Relaxed point defects in Pt5HfSi (P4/mmm)

Each is one defect in a periodic cell, named by the atoms that it adds and removes. Nearby atoms may have rearranged, and its site needn't be the most stable one. Unless it was free, the lattice is the bulk crystal's, which may come from another functional.

One Pt vacancy (Hf8Pt39Si8), relaxed in r2SCAN:
55
Lattice="0 -7.9951 6.9203 -7.9951 0 6.9203 -15.9901 -15.9901 13.8405" pbc="T T T"
Si -3.998 -3.998 3.46
Si 0 -3.998 3.46
Si -3.998 0 3.46
Pt -1.995 -4.004 4.915
Pt -4.004 -1.995 4.915
Pt -7.995 -7.995 6.92
Pt -3.98 -7.995 6.92
Hf -5.992 -5.992 6.92
Hf -1.961 -6.034 6.92
Pt -7.995 -3.98 6.92
Pt -3.998 -3.998 6.92
Hf -6.034 -1.961 6.92
Pt -7.995 -9.993 8.922
Pt -3.991 -9.991 8.925
Pt -9.993 -7.995 8.922
Pt -5.997 -7.995 8.922
Pt -7.995 -5.997 8.922
Pt -9.991 -3.991 8.925
Si -11.993 -11.993 10.38
Si -7.995 -11.993 10.38
Si -11.993 -7.995 10.38
Si -7.995 -7.995 10.399
Pt -9.991 -11.986 11.835
Pt -6 -11.986 11.835
Pt -11.986 -9.991 11.835
Pt -11.986 -6 11.835
Pt -7.995 -9.975 11.855
Pt -9.975 -7.995 11.855
Pt -6.015 -7.995 11.855
Pt -7.995 -6.015 11.855
Pt -12.01 -15.99 13.841
Hf -14.029 -14.029 13.841
Hf -9.998 -13.988 13.841
Pt -15.99 -12.01 13.841
Pt -11.993 -11.993 13.841
Hf -13.988 -9.998 13.841
Hf -9.956 -9.956 13.841
Pt -15.99 -17.97 15.826
Pt -11.999 -17.986 15.846
Pt -17.97 -15.99 15.826
Pt -14.01 -15.99 15.826
Pt -15.99 -14.01 15.826
Pt -11.999 -13.995 15.846
Pt -17.986 -11.999 15.846
Pt -13.995 -11.999 15.846
Si -15.99 -15.99 17.282
Pt -13.995 -19.994 18.756
Pt -15.99 -17.988 18.759
Pt -17.988 -15.99 18.759
Pt -13.992 -15.99 18.759
Pt -19.994 -13.995 18.756
Pt -15.99 -13.992 18.759
Hf -17.993 -17.993 20.761
Pt -19.981 -21.99 22.766
Pt -21.99 -19.981 22.766
